Relaxed structures: W3Te4

The outermost plane of Te on both faces of a (10-11) film of W3Te4 was replaced by S or Se. The film has 28 atoms in its cell. They relaxed, at the in-plane lattice that an earlier step gave it.

A (10-11) film of W3Te4, about 14 Å thick, relaxed in PBEsol:
28
Lattice="7.0434 -0.0009 0 -0.2593 7.0387 0 0 0 25.431" pbc="T T F"
Te 1.65 4.403 6.508
Te 5.367 5.549 7.113
Te 2.626 0.885 7.45
W 3.95 3.282 7.453
Te 6.196 1.912 8.186
W 3.07 5.463 8.666
W 1.653 3.124 8.919
W 5.284 4.228 9.52
W 3.899 1.879 9.75
Te 0.739 5.436 10.126
Te 4.314 6.447 10.947
W 2.999 4.047 11.056
Te 1.593 1.699 11.245
Te 5.405 2.876 11.873
Te 1.896 4.698 13.558
Te 5.708 5.875 14.186
W 4.302 3.527 14.375
Te 2.987 1.127 14.483
Te 6.562 2.138 15.305
W 3.402 5.695 15.681
W 2.017 3.346 15.911
W 5.648 4.45 16.512
W 4.231 2.111 16.765
Te 1.105 5.662 17.245
W 3.351 4.292 17.978
Te 4.675 6.689 17.981
Te 1.934 2.025 18.318
Te 5.651 3.171 18.923

A (10-11) film of W3Te4, about 14 Å thick, with S for the outermost Te, relaxed in PBEsol:
28
Lattice="7.0434 -0.0009 0 -0.2593 7.0387 0 0 0 25.419" pbc="T T F"
S 1.783 4.397 6.851
Te 5.317 5.603 7.122
Te 2.551 0.922 7.427
W 3.866 3.33 7.445
Te 6.143 1.954 8.153
W 3.013 5.496 8.647
W 1.616 3.167 8.908
W 5.249 4.251 9.502
W 3.854 1.896 9.718
Te 0.694 5.472 10.145
Te 4.265 6.471 10.934
W 2.967 4.062 11.045
Te 1.564 1.724 11.24
Te 5.377 2.883 11.843
Te 1.924 4.691 13.576
Te 5.737 5.85 14.179
W 4.334 3.512 14.374
Te 3.036 1.103 14.485
Te 6.607 2.102 15.274
W 3.447 5.678 15.701
W 2.052 3.323 15.917
W 5.685 4.407 16.511
W 4.288 2.078 16.772
Te 1.158 5.62 17.266
W 3.435 4.244 17.974
Te 4.75 6.652 17.992
Te 1.984 1.971 18.297
S 5.518 3.177 18.568

A (10-11) film of W3Te4, about 14 Å thick, with Se for the outermost Te, relaxed in PBEsol:
28
Lattice="7.0434 -0.0009 0 -0.2593 7.0387 0 0 0 25.419" pbc="T T F"
Se 1.719 4.409 6.712
Te 5.33 5.582 7.116
Te 2.572 0.909 7.435
W 3.895 3.309 7.449
Te 6.161 1.937 8.16
W 3.036 5.486 8.654
W 1.628 3.15 8.912
W 5.262 4.239 9.507
W 3.872 1.89 9.728
Te 0.709 5.456 10.135
Te 4.28 6.463 10.935
W 2.981 4.053 11.048
Te 1.572 1.713 11.236
Te 5.387 2.878 11.855
Te 1.914 4.696 13.564
Te 5.729 5.861 14.183
W 4.32 3.521 14.371
Te 3.021 1.111 14.484
Te 6.592 2.118 15.284
W 3.429 5.684 15.691
W 2.039 3.335 15.912
W 5.673 4.424 16.507
W 4.265 2.088 16.765
Te 1.14 5.637 17.259
W 3.406 4.265 17.97
Te 4.729 6.665 17.984
Te 1.971 1.992 18.303
Se 5.582 3.165 18.707
